Relaxed structures: amorphous Si89Zr11 oxynitride with 40% N

A learned potential made each cell by melting and quenching, and DFT then relaxed it at 0 K.

A cell of the glass, with its volume free (N24O36Si32Zr4), relaxed in r2SCAN+rVV10:
96
Lattice="10.5846 0 0 0 10.5846 0 0 0 10.5846" pbc="T T T"
N 8.455 4.214 0.033
O 3.771 1.239 0.133
N 4.69 3.722 0.087
O 1.291 0.413 0.302
O 4.576 6.397 0.406
N 1.211 6.699 0.474
O 2.858 9.141 0.85
O 8.727 1.661 0.878
Zr 6.685 1.565 1.28
Zr 0.132 1.663 1.259
Si 1.825 7.998 1.397
Si 4.192 3.806 1.741
Si 8.534 4.212 1.693
O 8.281 5.806 1.937
N 2.477 3.907 1.961
Si 4.554 6.655 1.991
O 10.155 3.833 2.077
Zr 1.082 5.352 2.091
O 0.44 8.474 2.138
O 7.431 3.246 2.324
N 6.68 10.566 2.326
O 4.774 2.363 2.39
N 2.869 7.122 2.514
N 5.038 5.085 2.578
O 10.138 0.165 2.68
O 1.708 1.638 2.727
N 5.226 8.066 2.722
N 8.269 8.309 3.054
Si 9.823 9.155 3.06
Si 6.636 9.106 3.172
Si 8.37 6.612 3.327
Si 1.911 3.087 3.552
Si 3.66 8.314 3.551
O 2.785 9.68 3.618
O 9.971 6.256 3.702
Si 4.766 2.274 4.06
Si 5.828 4.886 4.129
Zr 1.253 0.19 4.227
N 1.62 4.85 4.234
O 7.139 5.911 4.218
N 3.313 3.002 4.526
N 6.09 3.201 4.546
O 4.819 0.79 4.623
N 10.475 9.321 4.612
O 0.676 2.332 4.677
N 6.318 9.23 4.895
Si 0.312 5.727 5.044
O 4.565 5.298 5.127
O 3.906 7.798 5.059
Si 3.115 4.574 5.214
O 8.721 2.183 5.44
N 9.838 4.54 5.67
Si 5.733 0.046 5.758
Si 7.169 2.661 5.767
Si 10.158 2.886 5.759
Si 5.233 8.259 5.869
N 0.831 6.937 5.972
Si 0.34 8.479 6.009
O 7.264 4.106 6.511
O 1.58 9.529 6.509
N 6.542 1.295 6.633
O 2.546 4.534 6.695
Si 8.608 4.976 6.748
O 8.439 6.579 6.743
O 5.75 7.048 6.806
N 4.807 9.641 6.797
O 9.752 8.803 7.148
O 0.241 2.613 7.182
Si 8.859 7.702 7.888
Si 1.594 9.707 8.156
O 0.808 0.511 8.35
O 8.928 4.508 8.255
Si 2.497 4.632 8.296
O 7.443 8.328 8.349
Si 6.235 1.419 8.359
O 4.829 2.288 8.398
Si 6.183 7.297 8.363
Si 4.624 9.601 8.466
Si 0.834 2.125 8.611
O 3.939 5.275 8.718
O 1.257 5.582 8.689
O 1.069 8.328 8.887
N 3.067 10.056 8.93
N 2.347 3.011 8.954
O 4.944 8.105 9.023
O 5.752 0.01 9.064
N 6.586 5.864 9.263
N 9.431 6.827 9.283
N 7.337 2.001 9.409
Si 8.32 5.426 9.48
Si 0.592 6.853 9.469
Si 3.853 2.531 9.661
N 10.399 2.462 9.87
Si 5.049 5.264 9.91
Si 8.737 2.611 9.999
Si 2.772 10.512 10.553

A cell of the glass, with its volume free (N24O36Si32Zr4), relaxed in r2SCAN+rVV10:
96
Lattice="10.758 0 0 0 10.758 0 0 0 10.758" pbc="T T T"
O 9.578 0.291 0.093
O 5.399 4.207 0.075
O 7.618 3.063 0.233
Si 1.888 3.656 0.189
Si 2.576 5.953 0.278
N 8.723 8.068 0.378
Si 2.012 8.901 0.473
Si 6.001 2.858 0.745
Si 9.763 9.412 0.716
O 0.727 2.802 0.88
O 1.949 7.299 0.932
O 5.883 9.596 1.081
Zr 9.593 2.393 1.198
O 2.827 4.584 1.187
O 5.87 6.416 1.4
N 2.967 9.906 1.402
Si 8.434 7.875 2.104
N 5.901 2.624 2.35
O 8.898 3.732 2.437
O 8.995 6.396 2.358
N 9.485 9.257 2.39
O 10 1.165 2.622
Si 6.339 9.755 2.614
N 7.482 0.243 2.895
Si 5.621 7.001 2.865
Si 3.517 9.447 2.898
N 6.945 8.161 2.989
N 4.158 7.802 3.103
Si 6.372 1.466 3.347
Si 9.007 5.079 3.286
Si 9.146 10.708 3.251
N 4.938 10.485 3.445
O 5.476 5.76 3.896
O 2.07 6.014 3.923
O 10.449 5.013 3.971
N 2.319 9 4.145
Si 2.946 7.373 4.236
O 7.875 5.271 4.368
Si 1.019 5.112 4.79
O 9.514 10.646 4.791
O 3.682 1.865 4.916
Si 4.687 0.527 5.035
N 6.176 1.449 5.053
Si 6.486 5.499 5.149
O 1.535 0.612 5.358
N 1.436 3.541 5.432
Si 2.229 2.035 5.554
Si 2.279 9.874 5.637
O 3.374 7.013 5.818
O 6.18 4.1 5.901
N 3.997 10.1 6.026
O 6.356 6.79 6.096
Si 6.685 2.592 6.22
O 9.471 7.66 6.184
O 8.36 2.59 6.346
N 0.806 5.962 6.333
Zr 9.823 9.584 6.37
O 9.059 5.103 6.547
O 1.133 9.24 6.596
N 7.437 9.704 6.641
Zr 5.749 8.634 6.67
Si 2.381 6.317 6.924
Si 9.96 6.388 6.982
Si 1.467 3.832 7.158
O 2.247 2.271 7.325
Si 9.108 3.685 7.304
O 2.764 4.8 7.451
O 5.95 2.262 7.634
N 10.741 3.782 8.061
O 2.42 7.237 8.209
Si 7.793 9.9 8.296
N 9.508 10.337 8.328
O 8.081 3.688 8.549
N 5.079 8.412 8.595
O 7.8 8.28 8.724
N 3.988 0.641 8.796
N 9.814 6.425 8.761
Si 5.586 1.288 8.854
Si 2.578 1.482 8.853
O 1.147 0.75 9.117
Si 3.72 7.627 9.081
N 6.601 10.735 9.141
Si 10.644 5.033 9.373
Si 10.646 10.593 9.539
Si 8.414 7.175 9.684
O 2.663 2.734 9.878
O 2.988 8.871 9.893
Si 7.996 4.335 10.008
N 7.241 5.869 10
N 1.376 5.103 10.107
N 4.05 6.365 10.19
Zr 4.843 9.931 10.188
O 5.454 1.753 10.461
O 9.579 4.417 10.491
N 0.475 9.325 10.608
Si 5.611 5.795 10.712

A cell of the glass, with its volume free (N24O36Si32Zr4), relaxed in r2SCAN+rVV10:
96
Lattice="10.6178 0 0 0 10.6178 0 0 0 10.6178" pbc="T T T"
Si 3.836 9.259 0.083
Si 9.681 1.256 0.213
O 2.291 4.873 0.192
O 2.873 7.945 0.326
O 7.952 7.46 0.525
O 0.622 1.053 0.588
O 2.84 2.304 0.595
Si 3.426 3.789 0.707
O 0.02 7.137 0.786
N 5.628 6.158 0.931
N 5.284 8.995 0.949
Si 6.445 7.73 1.033
O 2.979 10.38 1.011
O 6.051 2.397 1.068
Si 2.046 1.079 1.316
Zr 1.81 6.549 1.252
O 8.538 4.049 1.358
O 8.802 1.437 1.566
O 4.059 3.993 2.186
Si 8.784 2.812 2.38
Si 5.388 6.203 2.604
Zr 5.437 2.652 2.82
N 6.448 7.61 2.775
N 1.855 1.396 3.016
Zr 4.593 9.008 2.978
N 1.435 5.542 3.135
O 4.515 0.837 3.176
N 10.237 3.093 3.215
N 3.854 6.742 3.15
O 8.775 8.592 3.215
O 6.365 5.017 3.255
O 9.293 5.594 3.3
O 7.506 2.649 3.449
O 10.054 0.354 3.625
Si 0.043 4.721 3.713
Si 0.355 1.671 3.886
Si 7.82 5.456 3.939
Si 3.091 0.754 4.022
N 2.788 9.654 4.042
Si 2.77 5.869 4.208
Si 7.348 8.451 4.166
Si 9.544 9.586 4.28
N 5.777 9.114 4.578
O 3.465 4.536 4.922
O 7.56 6.808 4.947
Si 1.848 8.598 4.884
O 0.288 8.888 4.93
O 5.624 2.967 5.014
Si 7.348 2.845 5.203
N 7.958 4.431 5.283
O 0.301 4.575 5.315
N 8.207 9.568 5.294
N 2.231 7.052 5.428
N 3.267 1.727 5.451
N 0.522 1.871 5.58
Si 4.129 3.232 5.73
N 8.031 1.698 6.047
Si 5.358 9.264 6.191
Si 7.662 5.724 6.339
Si 0.233 3.383 6.449
O 3.76 9.495 6.417
Si 7.805 0.129 6.492
Si 1.934 1.648 6.582
O 6.184 5.416 6.869
O 5.657 7.832 6.886
N 6.182 10.42 7.045
O 8.854 6.294 7.227
Si 2.091 6.881 7.21
O 4.239 3.516 7.291
N 1.618 3.086 7.426
O 9.719 3.908 7.503
O 2.054 0.385 7.593
Si 5.202 6.497 7.613
N 3.565 6.174 7.674
O 8.841 10.329 7.704
O 1.907 8.43 7.756
Si 2.964 9.675 7.82
N 1.013 5.819 7.943
Si 9.993 5.428 8.092
Zr 2.816 4.393 8.452
Si 5.798 10.458 8.736
O 5.797 6.474 9.115
Si 8.575 9.567 9.082
N 4.14 9.692 9.065
N 5.815 1.366 9.245
O 9.397 8.155 9.205
O 6.967 9.421 9.348
N 9.405 5.458 9.732
N 7.008 4.052 9.814
O 9.438 2.639 9.989
Si 5.905 2.719 10.047
N 4.553 3.965 10.045
Si 5.797 5.235 10.155
O 9.21 10.499 10.225
Si 8.63 4.039 10.321
Si 9.342 7.061 10.409

A cell of the glass, with its volume free (N24O36Si32Zr4), relaxed in r2SCAN+rVV10:
96
Lattice="10.7544 0 0 0 10.7544 0 0 0 10.7544" pbc="T T T"
Si 4.839 2.493 0.161
O 4.036 3.883 0.239
N 10.599 10.681 0.266
O 6.396 2.736 0.44
O 1.798 5.244 0.634
N 8.159 9.279 0.903
Si 7.431 7.707 0.951
O 8.839 2.739 1.302
Si 4.186 8.23 1.276
Si 3.095 0.342 1.497
N 4.356 1.47 1.479
N 5.871 7.9 1.71
O 8.479 6.862 1.911
O 3.722 9.669 1.923
Si 0.257 10.546 1.935
N 2.961 7.259 2.044
Si 2.261 5.675 2.132
O 1.651 0.65 2.202
O 0.721 8.989 2.307
N 7.021 0.894 2.364
Si 7.965 10.21 2.359
N 9.488 0.305 2.646
Si 8.544 1.76 2.589
O 3.138 4.433 2.67
O 7.478 4.574 2.741
Si 5.435 1.436 2.823
Si 1.706 7.9 3.08
Si 8.133 5.971 3.196
N 1.068 6.19 3.297
Si 6.189 8.041 3.42
N 5.426 3.019 3.53
N 7.421 9.246 3.674
Si 3.97 3.904 3.942
O 4.681 0.544 3.99
Si 6.961 3.626 3.974
O 6.958 6.734 3.982
N 8.26 2.484 4.136
O 4.77 8.126 4.109
O 9.297 5.678 4.302
O 9.915 8.55 4.503
O 4.505 5.284 4.671
Si 0.192 5.57 4.678
N 1.981 8.428 4.708
O 2.965 3.155 4.936
Si 8.511 9.243 5.005
Si 0.465 8.232 5.425
N 6.956 4.402 5.473
N 9.02 0.027 5.552
Si 5.074 0.481 5.571
O 6.629 0.845 5.639
N 0.913 1.101 5.618
Si 8.109 1.464 5.561
N 0.1 4.18 5.634
Zr 3.827 8.08 5.832
Si 5.564 5.225 5.91
O 0.304 6.707 5.904
O 4.656 9.784 6.126
O 5.802 6.824 6.241
O 7.937 8.366 6.245
Si 10.523 0.21 6.327
Zr 1.557 2.772 6.29
Zr 8.837 4.476 6.405
O 4.464 1.53 6.657
O 0.168 9.258 6.694
N 8.569 2.443 6.89
O 4.681 4.555 7.115
Si 7.066 7.401 7.187
N 7.826 5.967 7.772
N 3.675 7.118 7.806
N 10.201 0.366 8.058
O 2.426 1.754 8.115
Si 3.972 1.242 8.167
Si 9.361 1.89 8.277
Si 4.033 5.476 8.3
O 6.212 8.278 8.294
Si 0.027 9.447 8.42
O 10.699 2.782 8.532
O 4.115 10.427 8.551
O 2.75 4.675 8.93
N 1.587 9.677 8.867
Si 4.883 7.579 8.998
N 9.612 8.624 9.243
Si 7.124 5.717 9.345
N 5.372 5.919 9.337
O 4.747 2.004 9.365
Zr 1.024 1.171 9.587
O 8.411 1.875 9.611
Si 3.077 9.674 9.559
O 7.877 4.414 9.988
O 7.479 6.974 10.311
N 4.077 8.437 10.288
Si 2.511 4.115 10.466
O 1.715 2.732 10.613
Si 9.457 9.521 10.589
O 2.743 0.155 10.657
Si 7.906 2.966 10.718

A cell of the glass, with its volume free (N24O36Si32Zr4), relaxed in r2SCAN+rVV10:
96
Lattice="10.6219 0 0 0 10.6219 0 0 0 10.6219" pbc="T T T"
Si 2.66 3.86 0.039
O 6.259 1.166 0.062
Si 10.311 4.83 0.053
N 3.153 9.655 0.212
Si 5.017 2.077 0.637
O 9.058 3.978 0.722
O 7.839 6.81 0.736
Si 3.63 6.658 0.941
N 3.443 4.933 1.024
N 0.107 6.122 1.014
O 5.718 3.534 1.149
Si 0.62 0.709 1.209
O 8.358 9.931 1.215
Zr 9.321 7.966 1.3
Si 2.331 9.107 1.516
O 0.702 9.698 1.531
N 5.175 6.578 1.653
O 9.834 1.375 1.771
N 2.386 7.426 1.844
Si 5.027 4.848 1.916
N 1.745 1.661 2.037
Si 6.808 6.837 2.011
Si 8.459 0.593 2.13
N 4.547 1.353 2.139
Si 1.136 6.338 2.315
Zr 8.152 3.726 2.402
N 7.334 1.771 2.543
O 6.893 5.238 2.615
Si 3.043 0.819 2.737
N 7.563 7.997 2.947
O 2.893 9.848 2.876
Si 5.856 1.264 3.268
N 1.797 5.065 3.264
O 10.563 7.167 3.259
O 4.513 4.58 3.433
Zr 1.18 3.009 3.598
O 6.128 10.313 3.689
O 8.705 10.488 3.729
N 9.874 4.466 3.804
Si 7.362 9.294 3.938
Si 3.169 4.959 4.249
O 2.678 1.332 4.291
Si 10.056 6.131 4.481
N 10.216 2.057 4.628
N 5.285 2.247 4.575
O 7.757 3.287 4.733
Si 9.602 0.555 5.014
O 2.767 3.509 5.024
Si 9.353 3.461 5.114
O 0.059 10.009 5.248
Si 3.733 1.986 5.401
N 3.523 6.165 5.416
N 8.665 6.374 5.379
Si 6.357 3.135 5.542
O 7.693 9.043 5.496
N 0.614 6.25 5.745
O 5.821 4.598 5.89
O 6.106 7.191 5.985
N 4.321 0.287 6.087
Si 7.712 7.522 6.124
Si 5.072 5.989 6.211
Si 2.105 6.9 6.169
N 2.132 8.618 6.195
O 8.786 0.797 6.399
O 9.518 3.951 6.622
Si 0.855 9.687 6.607
O 6.624 2.142 6.822
Si 3.255 9.838 6.876
Si 5.277 1.247 7.14
N 4.082 2.533 7.103
O 1.892 0.163 7.201
Zr 9.796 5.833 7.281
N 8.435 7.555 7.68
O 4.77 5.949 7.795
O 2.153 6.515 7.779
O 10.19 9.782 7.799
Si 9.127 0.595 7.966
O 3.893 9.088 8.152
O 1.692 2.493 8.266
O 5.512 0.518 8.496
Si 3.257 2.853 8.493
O 9.785 1.922 8.612
Si 3.44 6.117 8.661
Si 8.928 8.77 8.696
N 8.035 10.284 8.892
O 3.037 4.518 9.043
O 9.965 5.25 9.155
Si 0.574 2.258 9.409
Si 6.474 10.535 9.635
Si 4.097 8.851 9.766
N 3.734 7.136 9.942
O 9.712 8.33 9.998
O 5.743 9.142 10.028
O 0.72 0.874 10.234
N 3.701 2.499 10.17
N 0.945 3.588 10.519

A cell of the glass, with its volume free (N26O39Si35Zr4), relaxed in r2SCAN+rVV10:
104
Lattice="10.8917 0 0 0 10.8917 0 0 0 10.8917" pbc="T T T"
Si 2.473 5.145 0.012
O 1.326 2.385 0.091
N 2.368 9.267 0.25
Si 7.954 5.93 0.299
O 9.656 3.106 0.392
N 6.8 7.262 0.469
Si 0.988 10.253 0.487
Si 5.641 1.036 0.674
O 4.996 2.541 0.66
N 0.845 4.922 0.658
N 9.466 6.73 0.714
Si 0.291 3.302 0.968
O 4.533 10.782 1.046
O 10.676 9.201 1.177
O 3.331 4.633 1.316
O 4.659 7.942 1.354
O 7.617 4.822 1.473
Si 3.2 10.046 1.549
Si 10.695 5.896 1.586
N 1.748 0.2 1.685
Si 4.166 3.346 1.798
O 6.635 1.058 1.957
Si 6.183 7.741 2.045
O 3.182 2.222 2.401
O 0.51 2.579 2.422
O 0.563 7.048 2.46
O 9.958 4.836 2.59
O 6.849 9.147 2.559
Si 1.748 1.553 2.67
Si 8.446 4.234 2.74
O 8.509 2.631 2.836
Si 10.782 8.484 2.754
N 5.067 3.815 3.147
O 9.251 8.425 3.147
O 3.293 9.584 3.132
Si 7.53 1.416 3.243
N 6.161 6.737 3.386
O 8.423 0.084 3.544
Si 8.046 9.402 3.658
Si 5.937 5.12 3.795
O 0.739 9.347 3.755
N 1.868 0.836 4.249
N 7.629 4.725 4.184
Si 2.142 10.028 4.225
O 6.703 1.865 4.578
N 2.432 3.682 4.566
Si 4.157 3.69 4.639
Si 2.447 2.024 5.288
N 4.961 5.083 5.262
O 9.54 6.04 5.325
N 7.821 8.878 5.261
Zr 7.067 6.976 5.379
N 4.207 2.108 5.49
Si 8.577 4.614 5.631
O 5.862 10.553 5.579
Si 5.691 1.273 5.722
O 2.482 9.487 5.712
O 9.402 3.26 5.879
Si 1.813 4.134 6.115
O 0.534 7.813 6.325
Si 7.271 10.08 6.343
O 8.39 0.356 6.471
O 0.711 5.195 6.486
Si 10.598 6.445 6.512
N 5.513 7.438 6.541
Si 4.304 5.964 6.629
O 2.971 6.979 6.556
N 1.598 2.521 6.679
Si 2.059 8.283 6.737
N 7.63 5.274 6.844
O 3.193 4.549 6.934
Zr 9.685 1.703 7.169
O 0.194 0.086 7.324
O 6.077 1.378 7.289
O 9.8 6.473 7.929
O 6.966 9.591 7.882
Zr 3.26 2.767 8.184
N 4.936 5.749 8.227
Si 5.783 7.189 8.173
Si 8.307 5.843 8.268
N 2.049 8.976 8.362
Si 1.188 10.49 8.469
N 8.161 2.292 8.741
O 7.36 7.154 8.678
O 2.151 1.054 8.825
Si 6.507 1.882 8.795
N 10.618 2.736 8.869
N 5.274 3.059 8.909
Si 4.759 4.568 9.421
O 5.185 8.108 9.49
N 3.027 4.138 9.626
Si 0.748 1.686 9.662
Si 9.158 3.296 9.685
N 8.385 4.946 9.74
Zr 6.973 9.408 9.797
Si 2.11 8.086 9.952
N 0.334 10.89 9.973
N 6.333 0.588 10.054
O 0.486 7.755 10.067
O 8.901 9.054 10.145
N 3.043 6.747 10.45
O 5.289 5.414 10.72
Si 4.849 7.035 10.847
Si 9.999 8.122 10.816
